Relaxed crystal structures

W3Co2Al (P4/mmm), relaxed in r2SCAN:
{"group": "P4/mmm", "cell": {"a": 2.706, "c": 22.321}, "sites": [["W", "2g", 0, 0, 0.0812], ["W", "2g", 0, 0, 0.419], ["W", "2h", 0.5, 0.5, 0.1829], ["Co", "1c", 0.5, 0.5, 0], ["Co", "1d", 0.5, 0.5, 0.5], ["Co", "2g", 0, 0, 0.2612], ["Al", "2h", 0.5, 0.5, 0.3288]]}

W3Co2Al (Fd-3m), relaxed in r2SCAN:
{"group": "Fd-3m", "origin": 2, "cell": {"a": 10.916}, "sites": [["W", "48f", 0.3135, 0.125, 0.125], ["Co", "32e", 0.291, 0.291, 0.291], ["Al", "16d", 0.5, 0.5, 0.5]]}

W3Co2Al (P4/mmm), relaxed in r2SCAN:
{"group": "P4/mmm", "cell": {"a": 3.076, "c": 8.884}, "sites": [["Al", "1a", 0, 0, 0], ["Co", "2h", 0.5, 0.5, 0.1617], ["W", "2g", 0, 0, 0.3215], ["W", "1d", 0.5, 0.5, 0.5]]}

W3Co2Al (P-1), relaxed in r2SCAN:
{"group": "P-1", "cell": {"a": 2.761, "b": 7.855, "c": 45.062, "alpha": 90.11, "beta": 90.2, "gamma": 90.29}, "sites": [["Co", "1a", 0, 0, 0], ["Co", "1c", 0, 0.5, 0], ["Al", "2i", 0.5001, 0.2499, 0], ["Co", "2i", 0.0027, 0.2499, 0.0447], ["Co", "2i", 0.0024, 0.7499, 0.0446], ["Al", "2i", 0.5029, -0.0004, 0.0448], ["Al", "2i", 0.502, 0.5003, 0.0451], ["Co", "2i", 0.0067, 0.0003, 0.0894], ["Co", "2i", 0.0032, 0.4992, 0.0905], ["Al", "2i", 0.506, 0.2491, 0.0899], ["Al", "2i", 0.5049, 0.7505, 0.0896], ["Co", "2i", 0.0121, 0.2558, 0.136], ["Co", "2i", 0.0071, 0.7444, 0.135], ["Al", "2i", 0.5165, 0.0008, 0.1347], ["Co", "2i", 0.499, 0.4995, 0.1349], ["Co", "2i", 0.0395, 0.0018, 0.1809], ["Co", "2i", -0.0147, 0.5059, 0.1793], ["Co", "2i", 0.5155, 0.2512, 0.1806], ["Co", "2i", 0.5049, 0.7548, 0.1798], ["W", "2i", -0.0094, 0.7471, 0.2287], ["W", "2i", 0.6232, 0.0769, 0.2289], ["W", "2i", 0.3401, 0.4175, 0.2287], ["W", "2i", -0.0134, 0.2477, 0.2778], ["W", "2i", 0.6568, 0.581, 0.278], ["W", "2i", 0.3184, 0.9138, 0.278], ["W", "2i", -0.0099, 0.748, 0.3274], ["W", "2i", 0.6564, 0.0815, 0.3272], ["W", "2i", 0.3237, 0.4146, 0.3272], ["W", "2i", -0.007, 0.2486, 0.3766], ["W", "2i", 0.6595, 0.5818, 0.3766], ["W", "2i", 0.3259, 0.9154, 0.3766], ["W", "2i", -0.0044, 0.7491, 0.426], ["W", "2i", 0.6623, 0.0825, 0.426], ["W", "2i", 0.3291, 0.4158, 0.426], ["W", "2i", -0.0015, 0.2497, 0.4753], ["W", "2i", 0.665, 0.5831, 0.4753], ["W", "2i", 0.3321, 0.9164, 0.4753]]}

W6Co5Al2 (C2/m), relaxed in r2SCAN:
{"group": "C2/m", "cell": {"a": 8.121, "b": 4.846, "c": 9.059, "beta": 107.11}, "sites": [["W", "4i", 0.1653, 0, 0.4994], ["W", "4i", 0.3524, 0, 0.0481], ["W", "4i", 0.4532, 0, 0.3559], ["Co", "2a", 0, 0, 0], ["Co", "8j", 0.1619, 0.2501, 0.2298], ["Al", "4i", 0.0931, 0, 0.7782]]}

W3Co2Al (P2/c), relaxed in r2SCAN:
{"group": "P2/c", "cell": {"a": 2.756, "b": 45.233, "c": 7.859, "beta": 90.24}, "sites": [["W", "2e", 0, 0.2297, 0.25], ["W", "2e", 0, 0.3279, 0.25], ["W", "2e", 0, 0.4262, 0.25], ["W", "2e", 0, 0.5246, 0.25], ["W", "2e", 0, 0.623, 0.25], ["W", "2e", 0, 0.7214, 0.25], ["W", "4g", 0.3307, 0.2787, 0.4175], ["W", "4g", 0.3326, 0.3278, 0.9168], ["W", "4g", 0.3331, 0.377, 0.4167], ["W", "4g", 0.3335, 0.4263, 0.9166], ["W", "4g", 0.3337, 0.4754, 0.4167], ["W", "4g", 0.3571, 0.2296, 0.9215], ["Co", "2a", 0, 0, 0], ["Co", "2e", 0, 0.0438, 0.25], ["Co", "2e", 0, 0.134, 0.25], ["Co", "2e", 0, 0.8651, 0.25], ["Co", "2e", 0, 0.9559, 0.25], ["Co", "2f", 0.5, 0.9998, 0.25], ["Co", "4g", 0.0007, 0.0887, 0.5], ["Co", "4g", 0.0182, 0.1803, 0.497], ["Co", "4g", 0.4998, 0.0444, 0.9999], ["Al", "2f", 0.5, 0.0897, 0.25], ["Al", "2f", 0.5, 0.1785, 0.25], ["Al", "2f", 0.5, 0.821, 0.25], ["Al", "2f", 0.5, 0.9098, 0.25], ["Al", "4g", 0.495, 0.1347, 0.0002]]}

W3Co2Al (P4/mmm), relaxed in r2SCAN:
{"group": "P4/mmm", "cell": {"a": 3.09, "c": 114.036}, "sites": [["Al", "1a", 0, 0, 0], ["Co", "2h", 0.5, 0.5, 0.0118], ["Al", "2g", 0, 0, 0.0236], ["Co", "2h", 0.5, 0.5, 0.0354], ["Al", "2g", 0, 0, 0.0472], ["Co", "2h", 0.5, 0.5, 0.0589], ["Al", "2g", 0, 0, 0.0707], ["Co", "2h", 0.5, 0.5, 0.0825], ["Al", "2g", 0, 0, 0.0943], ["Co", "2h", 0.5, 0.5, 0.1061], ["Al", "2g", 0, 0, 0.1178], ["Co", "2h", 0.5, 0.5, 0.1297], ["Al", "2g", 0, 0, 0.1414], ["Co", "2h", 0.5, 0.5, 0.1533], ["Co", "2g", 0, 0, 0.1644], ["Co", "2h", 0.5, 0.5, 0.1754], ["Co", "2g", 0, 0, 0.1859], ["Co", "2h", 0.5, 0.5, 0.1969], ["Co", "2g", 0, 0, 0.2076], ["Co", "2h", 0.5, 0.5, 0.2187], ["W", "2g", 0, 0, 0.2309], ["W", "2h", 0.5, 0.5, 0.245], ["W", "2g", 0, 0, 0.2591], ["W", "2h", 0.5, 0.5, 0.2733], ["W", "2g", 0, 0, 0.2874], ["W", "2h", 0.5, 0.5, 0.3017], ["W", "2g", 0, 0, 0.3158], ["W", "2h", 0.5, 0.5, 0.33], ["W", "2g", 0, 0, 0.3441], ["W", "2h", 0.5, 0.5, 0.3583], ["W", "2g", 0, 0, 0.3725], ["W", "2h", 0.5, 0.5, 0.3867], ["W", "2g", 0, 0, 0.4008], ["W", "2h", 0.5, 0.5, 0.415], ["W", "2g", 0, 0, 0.4292], ["W", "2h", 0.5, 0.5, 0.4433], ["W", "2g", 0, 0, 0.4575], ["W", "2h", 0.5, 0.5, 0.4717], ["W", "2g", 0, 0, 0.4858], ["W", "1d", 0.5, 0.5, 0.5]]}

W3Co2Al (P2), relaxed in r2SCAN:
{"group": "P2", "cell": {"a": 2.761, "b": 45.062, "c": 7.849, "beta": 90.27}, "sites": [["Co", "2e", 0.0303, 0.82, 0.2482], ["Co", "1c", 0.5, 0.8217, 0], ["Co", "1d", 0.5, 0.8204, 0.5], ["Co", "1a", 0, 0.8665, 0], ["Co", "1b", 0, 0.8652, 0.5], ["Al", "2e", 0.508, 0.866, 0.2508], ["Co", "2e", 0.0011, 0.9115, 0.2503], ["Al", "1c", 0.5, 0.9112, 0], ["Al", "1d", 0.5, 0.9106, 0.5], ["Co", "1a", 0, 0.9561, 0], ["Co", "1b", 0, 0.956, 0.5], ["Al", "2e", 0.5003, 0.9559, 0.2498], ["Co", "2e", -0.0001, 0.0007, 0.2497], ["Al", "1c", 0.5, 0.0008, 0], ["Al", "1d", 0.5, 0.0008, 0.5], ["Co", "1a", 0, 0.0454, 0], ["Co", "1b", 0, 0.0452, 0.5], ["Al", "2e", 0.4993, 0.0458, 0.2506], ["Co", "2e", -0.0025, 0.0914, 0.2491], ["Al", "1c", 0.5, 0.0905, 0], ["Al", "1d", 0.5, 0.0902, 0.5], ["Co", "1a", 0, 0.1368, 0], ["Co", "1b", 0, 0.136, 0.5], ["Co", "2e", 0.4905, 0.1359, 0.249], ["Co", "2e", -0.0255, 0.1804, 0.2526], ["Co", "1c", 0.5, 0.1811, 0], ["Co", "1d", 0.5, 0.1809, 0.5], ["W", "1b", 0, 0.2297, 0.5], ["W", "2e", 0.6446, 0.2296, 0.8297], ["W", "1a", 0, 0.2786, 0], ["W", "2e", 0.6688, 0.2789, 0.3334], ["W", "1b", 0, 0.3282, 0.5], ["W", "2e", 0.6665, 0.3281, 0.8335], ["W", "1a", 0, 0.3774, 0], ["W", "2e", 0.6667, 0.3775, 0.3332], ["W", "1b", 0, 0.4269, 0.5], ["W", "2e", 0.6666, 0.4269, 0.8334], ["W", "1a", 0, 0.4762, 0], ["W", "2e", 0.6664, 0.4762, 0.3333], ["W", "1b", 0, 0.5256, 0.5], ["W", "2e", 0.6665, 0.5255, 0.8334], ["W", "1a", 0, 0.5749, 0], ["W", "2e", 0.6667, 0.5749, 0.3334], ["W", "1b", 0, 0.6243, 0.5], ["W", "2e", 0.667, 0.6243, 0.8332], ["W", "1a", 0, 0.6736, 0], ["W", "2e", 0.6663, 0.6737, 0.3334], ["W", "1b", 0, 0.723, 0.5], ["W", "2e", 0.6699, 0.7229, 0.8336], ["W", "1a", 0, 0.7724, 0], ["W", "2e", 0.6355, 0.772, 0.3297]]}

W3Co2Al (P21/m), relaxed in r2SCAN:
{"group": "P2_1/m", "cell": {"a": 2.756, "b": 4.314, "c": 55.52, "beta": 90.36}, "sites": [["W", "2e", 0.0028, 0.25, 0.0355], ["W", "2e", 0.0124, 0.25, 0.1775], ["W", "2e", 0.2971, 0.25, 0.2747], ["W", "2e", 0.3236, 0.25, 0.8463], ["W", "2e", 0.3324, 0.25, 0.9882], ["W", "2e", 0.3426, 0.25, 0.1302], ["W", "2e", 0.654, 0.25, 0.7991], ["W", "2e", 0.6626, 0.25, 0.9409], ["W", "2e", 0.672, 0.25, 0.0828], ["W", "2e", 0.6824, 0.25, 0.2251], ["W", "2e", 0.9823, 0.25, 0.7523], ["W", "2e", 0.9935, 0.25, 0.8935], ["Co", "2e", 0.25, 0.25, 0.5006], ["Co", "2e", 0.2591, 0.25, 0.5708], ["Co", "2e", 0.2697, 0.25, 0.6434], ["Co", "2e", 0.3058, 0.25, 0.7129], ["Co", "2e", 0.735, 0.25, 0.3166], ["Co", "2e", 0.7359, 0.25, 0.3914], ["Co", "2e", 0.7455, 0.25, 0.465], ["Co", "2e", 0.7545, 0.25, 0.5358], ["Al", "2e", 0.2337, 0.25, 0.355], ["Al", "2e", 0.2406, 0.25, 0.4274], ["Al", "2e", 0.7644, 0.25, 0.6078], ["Al", "2e", 0.7826, 0.25, 0.6785]]}
